Relaxed structures from a DFT study of an O vacancy near the interface of orthorhombic Hf0.5Zr0.5O2(100) on amorphous SiO2

They can include metastable forms and reference structures, such as a clean host or a free molecule. Learned potentials proposed many of the starting structures, and made any amorphous part.

A periodic cell (Hf50O347Si74Zr50, charge +1, net moment 1 μB), relaxed in HSE06:
521
Lattice="11.3553 11.343 0 -11.2586 11.343 0 0 0 25.8547" pbc="T T T"
O -1.619 7.976 0.015
O -1.576 19.317 0.032
O -0.103 10.249 0.064
O -0.053 21.588 0.051
O 2.883 5.996 0.163
O 4.955 7.641 0.242
O -4.516 12.395 0.176
O 6.789 12.397 0.188
O 2.916 17.337 0.19
O 0.344 6.773 0.32
O -6.357 7.643 0.253
O -4.044 8.839 0.26
O 7.266 8.837 0.272
O -1.948 13.215 0.296
O 9.359 13.217 0.286
O 0.382 18.108 0.344
O -8.855 10.919 0.388
O 2.452 10.918 0.395
O -6.357 15.468 0.417
O 4.943 15.469 0.42
Zr -2.194 4.113 0.944
Hf 1.093 4.962 0.943
Zr -8.843 13.168 0.954
Zr 2.46 13.168 0.967
Zr -2.145 15.451 0.965
Hf 1.134 16.299 0.966
Hf -7.753 9.291 1.078
Hf 3.558 9.287 1.069
Zr -0.014 8.581 1.204
Zr 0.032 19.929 1.208
Zr 4.648 5.833 1.299
Zr -4.472 10.682 1.285
Zr 6.831 10.681 1.295
Zr 4.691 17.175 1.31
Hf -3.082 7.385 1.397
Hf 10.51 11.934 1.437
Hf -5.341 14.114 1.369
Hf 5.958 14.114 1.369
Hf -3.033 18.732 1.418
Hf -0.797 11.933 1.451
O -0.399 3.701 1.839
O -2.514 10.734 1.753
O 8.79 10.736 1.76
O -7.014 12.948 1.79
O 4.285 12.951 1.803
O -4.719 6.191 1.874
O 1.857 8.452 1.897
O -0.355 15.037 1.866
O -4.671 17.539 1.889
O 1.899 19.792 1.906
O 2.015 3.402 2.436
O -5.982 10.086 2.419
O 5.319 10.087 2.425
O -3.568 14.66 2.446
O 7.735 14.66 2.431
O 0.93 1.081 2.462
O 0.976 12.425 2.483
O 2.059 14.742 2.459
O -2.42 5.599 2.579
O -1.404 7.919 2.556
O -2.374 16.943 2.606
O -1.352 19.262 2.575
O 3.212 5.582 2.662
O -7.159 7.913 2.668
O 4.154 7.914 2.67
O -0.281 10.22 2.709
O -4.776 12.364 2.744
O 3.262 16.92 2.684
O -0.232 21.565 2.695
O 6.52 12.36 2.755
O 0.709 6.142 2.933
O -3.82 8.679 2.961
O 7.485 8.684 2.974
O -8.29 10.731 3.036
O -5.961 15.375 3.013
O 5.339 15.371 3.015
O 0.753 17.473 2.956
O -1.516 1.62 3.104
O 3.013 10.738 3.057
O -1.464 12.957 3.13
Zr 0.254 2.84 3.605
Zr -4.252 5.103 3.646
Zr 2.419 7.32 3.617
Zr -6.66 11.85 3.616
Zr 4.637 11.851 3.629
Zr 0.304 14.178 3.635
Zr 2.466 18.656 3.624
Zr -2.047 9.68 3.723
Zr 9.266 9.687 3.728
Zr -4.201 16.451 3.658
Hf 3.428 4.072 4.011
Hf -1.002 6.288 4.004
Hf -5.66 8.582 3.961
Hf 5.646 8.591 3.972
Hf -10.05 10.87 3.982
Hf 1.254 10.874 4.001
Hf -3.306 13.144 4.028
Hf 7.997 13.145 4.018
Hf 3.471 15.406 4.033
Hf -0.956 17.631 4.03
O -0.961 4.233 4.518
O -5.47 6.528 4.476
O 5.842 6.533 4.491
O 1.26 8.788 4.515
O -3.209 11.096 4.517
O 8.101 11.094 4.536
O -7.76 13.327 4.457
O 3.546 13.321 4.49
O -0.916 15.569 4.55
O 1.3 20.126 4.515
O 0.511 1.276 5.029
O -1.732 8.082 5.039
O -6.243 10.336 5.032
O 5.063 10.341 5.045
O 2.762 5.812 5.12
O 0.554 12.616 5.065
O -3.947 14.892 5.073
O 7.347 14.89 5.058
O 2.792 17.146 5.138
O -1.686 19.429 5.065
O 1.677 3.55 5.218
O -2.831 5.807 5.205
O -2.785 17.159 5.235
O -7.357 8.066 5.263
O 3.955 8.075 5.274
O -0.575 10.365 5.3
O -5.077 12.633 5.312
O 6.245 12.627 5.347
O 1.725 14.88 5.256
O -0.54 21.712 5.274
O 0.19 6.529 5.705
O -4.342 8.82 5.66
O 6.964 8.816 5.682
O -8.833 11.085 5.715
O 2.464 11.086 5.744
O 9.226 13.361 5.749
O -6.567 15.609 5.707
O 4.733 15.598 5.718
O 0.221 17.857 5.74
O -2.093 13.344 5.814
Zr -2.2 4.065 6.283
Zr 4.591 6.337 6.274
Zr 0.08 8.611 6.274
Zr -4.454 10.886 6.27
Zr 6.856 10.882 6.292
Zr -8.964 13.141 6.262
Zr 2.344 13.134 6.316
Zr -2.151 15.418 6.312
Zr 4.62 17.674 6.277
Zr 0.123 19.964 6.272
Hf 1.369 5.133 6.64
Hf -3.198 7.407 6.554
Hf -7.661 9.666 6.601
Hf 3.648 9.677 6.617
Hf -0.888 11.94 6.634
Hf 10.414 11.968 6.607
Hf -5.384 14.225 6.642
Hf -3.137 18.764 6.597
Hf 5.905 14.214 6.664
Hf 1.405 16.463 6.675
O -4.887 6.215 7.095
O 1.927 8.555 7.137
O -2.614 10.792 7.115
O -4.821 17.56 7.136
O 1.972 19.893 7.13
O -0.367 4.003 7.17
O 8.679 10.842 7.176
O -7.139 13.111 7.164
O 4.179 13.088 7.198
O -0.336 15.292 7.22
O 0.826 1.139 7.602
O -1.428 7.941 7.601
O -1.368 19.304 7.646
O 3.156 5.661 7.683
O -5.904 10.237 7.655
O 5.397 10.242 7.67
O 0.855 12.484 7.662
O -3.622 14.768 7.74
O 7.673 14.773 7.718
O 3.192 17.005 7.701
O -2.543 5.674 7.816
O -0.224 21.564 7.829
O 1.978 3.412 7.911
O -7.028 7.984 7.866
O 4.282 7.98 7.868
O -0.283 10.215 7.893
O -4.769 12.525 7.905
O -2.478 17.033 7.86
O 6.564 12.507 7.987
O 2.025 14.746 7.962
O 0.768 6.296 8.324
O -3.796 8.492 8.303
O 7.522 8.584 8.321
O -1.536 1.769 8.41
O -8.251 10.806 8.359
O 3.047 10.828 8.386
O -5.989 15.299 8.417
O 5.3 15.321 8.418
O 0.809 17.618 8.356
O -1.512 13.005 8.603
Zr 0.177 2.88 8.933
Zr -4.367 5.225 8.898
Zr 2.519 7.429 8.857
Zr -2.143 9.701 8.863
Zr 9.219 9.75 8.886
Zr -6.565 12.005 8.902
Zr -4.292 16.537 8.919
Zr 2.555 18.791 8.877
Zr 4.798 11.978 8.965
Zr 0.2 14.248 9.012
Hf -1.108 6.39 9.117
Hf -10.097 10.839 9.148
Hf 1.218 10.846 9.186
Hf -1.041 17.789 9.185
Hf 3.433 4.034 9.305
Hf -5.594 8.727 9.27
Hf 5.715 8.712 9.288
Hf -3.407 13.161 9.338
Hf 7.984 13.285 9.349
Hf 3.48 15.411 9.334
O -3.423 11.052 9.641
O -5.58 6.634 9.679
O 5.734 6.613 9.684
O 1.241 8.806 9.661
O 1.27 20.129 9.655
O -0.978 4.36 9.814
O -0.938 15.739 9.85
O 8.288 11.294 9.947
O -7.819 13.313 9.891
O 3.598 13.341 9.947
O 0.592 1.22 10.126
O 2.753 5.815 10.23
O -1.675 8.125 10.165
O 0.656 12.569 10.213
O -1.644 19.517 10.235
O -6.168 10.496 10.267
O 5.146 10.465 10.276
O 2.803 17.2 10.265
O -2.877 5.982 10.386
O 7.365 15.069 10.416
O -2.849 17.339 10.415
O -0.541 21.73 10.366
O -7.386 8.219 10.529
O 3.901 8.187 10.532
O -0.638 10.401 10.538
O -5.291 12.857 10.499
O -3.795 14.952 10.477
O 1.61 3.54 10.601
O 6.243 12.815 10.637
O 1.681 14.912 10.64
O -4.262 9.017 10.94
O 7.039 8.99 10.932
O 0.032 6.545 10.976
O -6.543 15.649 11.013
O 0.057 17.912 11.035
O -2.136 2.235 11.141
O -9.016 10.88 11.113
O 2.341 10.93 11.133
O 4.726 15.666 11.055
Zr 4.492 6.4 11.424
Zr 0.158 8.546 11.388
O -2.913 12.55 11.426
Zr 4.545 17.774 11.439
Zr -2.248 4.308 11.493
Zr -4.603 11.091 11.474
Zr -9.065 12.914 11.492
Zr 2.343 12.965 11.525
Zr -2.149 15.727 11.54
Zr 0.193 20.029 11.453
Hf -1.015 12.063 11.607
Zr 6.788 11.007 11.67
Hf 10.099 11.798 11.664
Hf 1.26 5.231 11.806
Hf -3.057 7.612 11.787
Hf -3.011 18.952 11.84
Hf 1.337 16.661 11.864
O -4.88 6.445 12.144
Hf -5.293 14.427 12.107
Hf 6.002 14.439 12.128
O 6.407 6.403 12.161
Hf 3.446 9.544 12.249
O 1.835 8.357 12.289
Hf -7.912 9.527 12.281
O 1.896 19.617 12.271
O -0.431 3.995 12.502
O -0.326 15.354 12.533
O 0.33 1.517 12.63
O 8.507 11.141 12.562
O -1.465 8.586 12.748
O 0.535 12.889 12.719
O 2.976 5.898 12.775
O 3.104 17.234 12.838
O -7.7 12.466 12.902
O 3.66 12.515 12.941
O -1.355 19.587 12.884
O -0.257 21.717 12.943
O -2.449 5.931 12.985
O -6.105 10.467 13.011
O -2.441 17.221 13.023
O 5.206 10.477 13.072
O -5.078 12.628 13.078
O -3.782 3.926 13.202
O -6.644 7.816 13.154
O 4.636 7.777 13.16
O 6.239 12.674 13.165
O -3.745 15.213 13.235
O 1.925 3.367 13.253
O -1.379 11.066 13.263
O 2.049 14.762 13.29
Si 0.322 2.912 13.422
Si -5.153 7.33 13.548
O 7.293 8.338 13.518
O -3.976 8.382 13.479
Si 0.461 14.312 13.475
Si 6.123 7.277 13.566
O -6.664 14.876 13.567
O 4.699 14.891 13.624
O 0.755 5.894 13.688
Si -6.412 11.912 13.728
Si 4.925 11.931 13.789
O 0.904 17.246 13.785
Si -1.244 9.646 13.998
Si -0.899 20.676 14.023
Si -3.422 5.267 14.135
O -8.569 9.937 14.133
O 2.784 10.006 14.09
Si 2.211 6.231 14.246
Si -3.414 16.554 14.169
Si 2.377 17.546 14.329
Si 3.21 3.636 14.36
Si 3.318 14.967 14.412
O 0.259 9.282 14.456
O -4.746 6.135 14.603
O -4.745 17.419 14.62
O 0.391 20.123 14.806
O -0.219 2.726 14.88
O -0.136 14.143 14.909
O 2.312 7.602 15.049
Si 1.793 9.143 15.005
O 2.895 5.035 15.112
O 9.23 9.629 15.141
O -2.271 9.553 15.225
O 3.025 16.34 15.198
O 2.632 18.877 15.174
Si 1.96 20.355 15.153
O -6.462 12.11 15.348
O 4.852 12.081 15.411
O -2.571 5.06 15.487
O -8.348 13.82 15.451
O 2.972 13.785 15.468
O -2.546 16.373 15.511
O -10.9 11.67 15.992
O 0.387 11.726 15.996
Si -0.236 1.803 16.206
Si -0.187 13.202 16.219
Si -7.12 13.252 16.334
Si 4.187 13.232 16.376
O -1.686 7.371 16.511
O -6.164 14.562 16.535
O -1.71 18.726 16.468
O 1.699 9.609 16.568
O -1.749 13.037 16.581
O 9.56 12.983 16.588
O 5.136 14.549 16.564
Si -2.013 20.313 16.64
Si -2.107 8.925 16.705
O -9.477 9.62 16.669
Si -1.872 5.79 16.767
Si -1.835 17.146 16.759
O -0.498 5.006 17.098
Si 0.52 10.557 17.129
O -0.448 16.383 17.1
Si 0.628 21.868 17.151
O 0.558 2.639 17.334
O 7.826 9.167 17.446
O -0.873 9.741 17.38
O 0.606 14.016 17.362
O -3.754 14.461 17.371
O 7.562 14.469 17.357
O -0.766 21.046 17.391
O -3.514 9.074 17.525
O -7.561 12.785 17.828
Si -5.214 14.969 17.779
Si 6.101 14.964 17.792
O 3.738 12.779 17.869
Si 8.754 13.538 17.869
Si -2.548 13.551 17.882
O -2.684 5.624 18.135
O -2.627 16.949 18.133
Si -0.209 3.804 18.156
Si -0.171 15.184 18.169
O -5.163 16.54 18.188
O 6.148 16.534 18.208
O -10.41 11.328 18.521
O 0.87 11.331 18.507
O -1.56 3.096 18.732
O -3.13 12.281 18.674
O 8.136 12.296 18.674
O -1.517 14.461 18.746
Si 7.103 8.937 18.911
Si -4.238 8.895 18.987
Si -3.915 17.184 19.041
Si -3.959 5.822 19.071
O -5.705 14.111 19.051
O 5.616 14.106 19.069
O -5.857 9.02 19.219
O 5.486 9.064 19.186
O 7.344 7.411 19.335
Si -7.013 13.206 19.319
Si 4.302 13.212 19.348
O 0.685 4.305 19.371
O -3.98 7.378 19.444
O 0.72 15.682 19.385
O 1.287 6.876 19.69
O 1.322 18.245 19.722
O 7.802 9.989 19.918
O 0.588 9.351 20.04
O -3.56 9.997 19.952
Si 0.327 10.922 19.976
Si -2.796 11.415 19.992
Si 8.507 11.434 19.985
Si 0.369 22.29 19.983
O -1.232 11.183 20.099
O 10.081 11.281 20.084
O -6.577 11.88 20.108
O 4.74 11.888 20.135
O 0.572 20.71 20.082
Si 1.179 5.422 20.391
O -8.252 8.742 20.438
O 3.103 8.691 20.399
O -7.964 14.016 20.37
O 3.344 14.022 20.389
Si 1.22 16.786 20.413
O -3.821 5.019 20.459
O -3.788 16.423 20.451
Si 1.566 8.212 20.562
Si -6.649 8.788 20.637
Si 4.704 8.787 20.604
Si 1.572 19.585 20.597
O 2.65 5.099 20.937
O 2.69 16.451 20.953
O 1.032 11.743 21.157
O -10.26 11.754 21.158
O -6.167 15.686 21.243
O -3.217 12.28 21.264
O 8.046 12.263 21.266
O 5.132 15.694 21.254
Si 3.575 3.895 21.433
O -6.165 7.443 21.395
O 5.217 7.45 21.363
Si 3.615 15.247 21.449
O 0.2 5.515 21.68
O -6.259 9.95 21.697
O 5.052 9.939 21.69
Si -6.572 11.521 21.692
Si 4.728 11.507 21.712
Si 6.637 15.949 21.735
Si -4.667 15.966 21.724
O 0.24 16.867 21.701
O 1.073 7.938 22.086
O 1.091 19.297 22.121
O -4.015 14.614 22.294
O 7.262 14.596 22.328
O -7.983 11.798 22.372
O 3.308 11.768 22.377
Si -3.998 13.017 22.43
Si 7.287 12.997 22.449
O -5.488 12.405 22.498
O 5.799 12.383 22.541
Si -9.559 11.982 22.576
Si 1.734 11.973 22.577
O -4.798 5.781 22.849
Si 0.463 6.626 22.835
Si -5.851 7.012 22.923
Si 5.476 7.028 22.906
O -4.753 17.12 22.858
Si 0.496 17.974 22.86
O 3.354 3.644 23.024
O 3.393 14.99 23.038
O 1.377 2.109 23.172
O 1.423 13.446 23.175
O 4.101 6.688 23.664
O -0.896 6.77 23.691
O -10.048 10.9 23.69
O 1.241 10.9 23.698
O 4.149 17.992 23.706
O -0.863 18.104 23.714
O -5.15 8.22 23.766
O 6.178 8.226 23.764
O -3.176 12.732 23.799
O 8.127 12.708 23.805
O 1.625 6.228 23.866
O 1.663 17.572 23.883
Si 2.495 2.833 24.135
Si 2.534 14.172 24.146
Si 2.84 6.943 24.676
Si 2.879 18.277 24.698
O -7.959 13.071 24.978
O 3.34 13.068 24.988
O 2.678 8.468 25.184
O 2.72 19.806 25.193
Si -1.112 6.438 25.277
Si -5.431 8.671 25.272
Si 5.888 8.672 25.27
Si -10.158 11.083 25.273
Si 1.146 11.085 25.283
Si -3.325 13.234 25.299
Si 7.977 13.23 25.299
Si -1.07 17.774 25.3
O 1.864 3.568 25.493
O -0.624 4.793 25.532
O 1.906 14.908 25.507
O -0.579 16.127 25.553
O -6.097 10.094 25.663
O 5.217 10.094 25.663
O -3.811 14.734 25.666
O 7.491 14.732 25.655
O 0.592 1.204 25.794
O -2.66 5.888 25.824
O 0.638 12.547 25.81
O -2.614 17.228 25.852
